Relaxed point defects in Ti5NbO12 (C2/m)

Each is one defect in a periodic cell, named by the atoms that it adds and removes. Nearby atoms may have rearranged, and its site needn't be the most stable one. Unless it was free, the lattice is the bulk crystal's, which may come from another functional.

One O vacancy (Nb5O59Ti25, net moment 6.7 μB), relaxed in r2SCAN:
89
Lattice="-2.8658 6.5745 6.5924 7.2874 3.2873 -6.5726 -13.2648 3.2873 -0.0595" pbc="T T T"
O -5.827 6.578 -4.752
O -3.955 4.635 -4.453
O 4.884 4.572 -4.414
O 0.418 5.292 -4.42
O 2.388 3.273 -4.112
Ti -3.995 6.563 -4.114
O -2.066 6.577 -4.145
Nb -7.412 6.563 -3.291
Nb 1.476 6.558 -3.283
O 0.476 3.289 -2.44
O 4.915 6.572 -2.437
O -6.369 5.264 -2.276
O -3.921 6.57 -2.347
O -6.394 7.879 -2.255
Ti -6.321 3.271 -2.235
O -1.978 4.593 -2.202
O 2.442 5.256 -2.193
O 2.435 7.898 -2.216
O -1.99 8.562 -2.19
Ti -6.476 9.872 -2.187
Ti 2.335 3.268 -2.123
O -10.839 4.556 -2.139
Ti -1.895 6.566 -2.148
O -4.443 3.28 -1.969
O -8.883 6.546 -2.016
O -4.478 9.874 -1.989
O -0.008 6.586 -1.934
Ti -0.961 3.284 -1.05
Ti 3.502 6.597 -1.079
Ti -0.974 9.844 -1.093
Ti -5.431 6.575 -0.982
O -6.386 3.288 -0.295
O -10.794 6.596 -0.278
O -6.366 9.845 -0.271
O 2.34 9.862 -0.26
O -1.948 6.575 -0.219
O -8.832 8.55 -0.051
O -8.782 11.237 -0.058
O -4.456 1.277 0.005
O 0.036 1.929 -0.015
Ti -4.472 3.287 0.019
O -8.929 4.55 -0.04
O -0.005 4.596 0.003
O -4.435 5.248 -0.008
Ti -8.872 6.608 -0.02
O -4.436 7.901 -0.014
O -0.036 8.578 0.029
Ti -4.416 9.864 -0.043
Ti 4.09 9.866 0.031
O -4.498 11.891 -0.025
Ti -0.025 6.556 0.071
O -2.473 3.268 0.211
O -6.931 6.547 0.178
O 1.961 6.595 0.204
O -2.494 9.885 0.214
Ti -12.316 6.552 1.016
Ti -3.452 6.574 1.027
Ti -7.878 9.886 0.999
Ti -7.94 3.311 1.069
Ti 0.874 9.866 1.13
O -4.344 3.272 1.944
O -8.808 6.556 1.907
O -4.359 9.881 1.928
O 0.091 6.585 2.018
Ti -11.178 9.875 2.004
Ti -2.347 3.261 2.117
O -11.253 5.214 2.118
O -11.249 7.887 2.138
Ti -2.393 9.89 2.14
O -11.232 11.859 2.102
O -6.869 4.574 2.151
O -2.41 5.253 2.214
Ti -6.842 6.568 2.154
O -2.416 7.899 2.215
O -6.839 8.565 2.162
O -13.72 6.583 2.392
O -4.903 6.575 2.382
O -9.284 9.866 2.375
Nb -10.306 6.574 3.236
Nb -5.819 9.857 3.246
Nb -1.501 6.575 3.304
O -6.843 6.575 4.119
O -11.159 9.875 4.052
Ti -4.928 6.581 4.281
O -9.269 7.864 4.347
O -13.695 8.59 4.437
O -4.856 8.561 4.367
O -2.936 6.581 4.677
Ti -12.457 9.862 5.252
